Relaxed structures: P63/mmc Re(10-11) on Pmmn Cu3Al(001)

3 cells of Re(10-11) on 2 of Cu3Al(001), with [01-1-1] along [110]; the film is strained by +1.2% and +1.0% in the plane and −0.7% along its normal. The learned potential PET-MAD placed the film on the substrate, for up to three pairs of terminations. DFT then relaxed up to 6 Å on each side of the interface, with the rest of the substrate held and the rest of the film rigid, and the same atoms of each slab alone.

The interface (Al12Cu36Re36), relaxed in r2SCAN+rVV10:
84
Lattice="4.1751 5.0961 0 -4.1751 5.0961 0 0 0 38.4" pbc="T T F"
Cu -2.086 2.545 7.2
Al -2.088 5.094 7.154
Al 2.087 5.094 7.154
Cu -2.086 7.642 7.2
Cu 0 1.275 7.8
Cu 0.001 3.814 7.801
Cu 0 6.371 7.8
Cu 0.001 8.91 7.801
Cu -2.087 3.821 9.346
Cu 2.088 3.821 9.346
Cu -2.089 6.369 9.346
Cu 2.086 6.369 9.346
Cu 0 5.095 10.032
Cu 4.175 5.095 10.032
Al 0 2.548 10.055
Al -0.001 7.644 10.055
Al -2.088 5.096 11.54
Al 2.087 5.096 11.54
Cu -2.087 7.643 11.537
Cu 2.088 7.643 11.537
Cu 0 1.27 12.271
Cu 0 3.826 12.271
Cu 0 6.366 12.271
Cu 0 8.922 12.271
Cu -2.088 3.818 13.721
Cu 2.088 3.818 13.721
Cu -2.088 6.374 13.721
Cu 2.088 6.374 13.721
Al -0.009 2.55 14.488
Cu -4.173 5.093 14.476
Cu -0.002 5.093 14.476
Al 0.009 7.646 14.488
Cu 2.088 2.588 15.944
Al -2.087 5.089 15.979
Al 2.088 5.127 15.973
Cu -2.087 2.577 16.054
Cu -0.043 1.297 16.7
Cu -0.016 3.815 16.717
Cu 0.043 6.393 16.7
Cu 0.017 8.911 16.717
Cu -2.087 6.429 18.018
Cu 2.088 3.98 18.203
Cu 2.088 6.423 18.377
Cu -2.087 3.769 18.566
Cu -4.08 5.105 18.782
Cu -0.093 5.106 18.782
Al 0.233 2.609 19.002
Al -0.232 7.705 19.002
Re -2.087 6.108 20.561
Re -0.787 1.122 20.831
Re 0.79 6.217 20.831
Re 2.089 3.844 21.014
Re -0.716 3.916 21.097
Re 0.718 9.011 21.097
Re 0.718 2.279 22.717
Re -0.715 7.375 22.717
Re 2.089 7.41 22.826
Re 0.714 5.028 23.106
Re 3.464 5.028 23.106
Re -2.086 5.083 23.087
Re -0.681 3.393 24.862
Re 2.089 3.373 24.86
Re 0.683 8.489 24.863
Re 0.693 1.055 25.195
Re 2.089 6.128 25.221
Re -0.691 6.15 25.195
Re -2.086 4.55 26.923
Re 0.698 4.55 26.923
Re 3.481 4.55 26.923
Re -0.696 2.221 27.27
Re -2.088 7.318 27.27
Re 0.696 7.318 27.27
Re -3.479 5.669 29.045
Re -0.695 5.669 29.045
Re 2.088 5.669 29.045
Re -2.086 3.304 29.408
Re 0.697 3.305 29.408
Re -0.694 8.401 29.408
Re -0.692 1.715 31.051
Re -2.083 6.811 31.051
Re 0.7 6.811 31.051
Re -3.48 4.534 31.325
Re -0.697 4.534 31.325
Re 2.087 4.534 31.325

The strained slab of P63/mmc Re(10-11) alone (Re36), relaxed in r2SCAN+rVV10:
36
Lattice="4.1751 5.0961 0 -4.1751 5.0961 0 0 0 24" pbc="T T F"
Re -0.694 1.076 6.703
Re -2.086 6.172 6.703
Re 0.698 6.172 6.703
Re -0.693 3.898 7.04
Re 2.09 3.898 7.04
Re 0.699 8.994 7.04
Re 0.699 2.321 8.688
Re -0.693 7.418 8.688
Re 2.091 7.418 8.688
Re -2.084 5.098 9.017
Re 0.699 5.098 9.017
Re 3.482 5.098 9.017
Re -0.693 3.399 10.793
Re 2.09 3.399 10.793
Re 0.699 8.495 10.793
Re 0.699 1.058 11.147
Re -0.693 6.154 11.147
Re 2.09 6.154 11.147
Re -2.084 4.576 12.857
Re 0.699 4.576 12.857
Re 3.483 4.576 12.857
Re -0.694 2.248 13.204
Re -2.086 7.344 13.204
Re 0.698 7.344 13.204
Re -3.477 5.696 14.98
Re -0.694 5.696 14.98
Re 2.09 5.696 14.98
Re -2.084 3.331 15.342
Re 0.699 3.331 15.342
Re -0.693 8.427 15.342
Re -0.69 1.742 16.986
Re -2.082 6.838 16.986
Re 0.702 6.838 16.986
Re -3.479 4.561 17.259
Re -0.695 4.561 17.259
Re 2.088 4.561 17.259

The interface (Al12Cu36Re36), relaxed in r2SCAN+rVV10:
84
Lattice="4.1751 5.0961 0 -4.1751 5.0961 0 0 0 38.4" pbc="T T F"
Cu -2.089 3.83 7.17
Cu 2.086 3.83 7.17
Cu -2.089 6.36 7.171
Cu 2.086 6.36 7.171
Al -0.001 2.549 7.692
Al -0.001 7.645 7.692
Cu 0 5.094 7.772
Cu 0 10.19 7.772
Al -2.086 5.096 9.313
Al 2.089 5.096 9.313
Cu -2.087 7.643 9.328
Cu 2.088 7.643 9.328
Cu 0 1.281 10.019
Cu -0.001 3.815 10.019
Cu 0 6.377 10.019
Cu -0.001 8.911 10.019
Cu -2.088 3.819 11.497
Cu 2.088 3.819 11.497
Cu -2.087 6.372 11.499
Cu 2.088 6.372 11.499
Cu 0 0 12.228
Al 0 2.548 12.24
Cu 0 5.096 12.228
Al 0 7.644 12.24
Cu -2.088 2.548 13.706
Cu 2.088 2.548 13.706
Al -2.088 5.096 13.694
Al 2.088 5.096 13.694
Cu 0.003 1.267 14.474
Cu -0.012 3.832 14.481
Cu -0.004 6.363 14.474
Cu 0.011 8.928 14.481
Cu 2.087 3.836 15.917
Cu -2.088 6.353 15.923
Cu 2.087 6.392 15.931
Cu -2.088 3.829 15.984
Al -0.03 2.568 16.681
Cu -4.129 5.09 16.702
Cu -0.047 5.09 16.702
Al 0.029 7.664 16.681
Cu -2.088 7.587 18.033
Al 2.087 5.156 18.126
Cu -2.088 2.556 18.315
Cu 0.052 1.27 18.812
Al -2.088 4.968 18.779
Cu -0.053 6.365 18.813
Cu 0.218 3.858 18.983
Cu -0.22 8.954 18.983
Re -2.089 7.48 20.613
Re -0.823 2.503 20.821
Re 0.821 7.599 20.822
Re 2.086 5.061 20.922
Re -3.519 5.258 21.142
Re -0.658 5.258 21.143
Re 0.707 3.63 22.752
Re -2.089 3.684 22.843
Re -0.71 8.726 22.752
Re -0.706 1.298 23.122
Re -2.089 6.429 23.089
Re 0.703 6.395 23.123
Re 2.086 4.745 24.864
Re -3.493 4.761 24.875
Re -0.685 4.761 24.875
Re 0.691 2.405 25.218
Re -0.694 7.501 25.218
Re 2.086 7.479 25.236
Re -2.088 5.91 26.938
Re 0.695 5.91 26.938
Re 3.478 5.91 26.938
Re -0.699 3.581 27.285
Re 2.085 3.581 27.285
Re 0.693 8.678 27.285
Re 0.694 1.933 29.06
Re -0.698 7.029 29.06
Re 2.085 7.029 29.06
Re -2.089 4.665 29.423
Re 0.694 4.665 29.423
Re 3.478 4.665 29.423
Re -0.694 3.075 31.066
Re 2.089 3.075 31.066
Re 0.697 8.171 31.066
Re -3.483 5.894 31.34
Re -0.7 5.894 31.34
Re 2.084 5.894 31.34
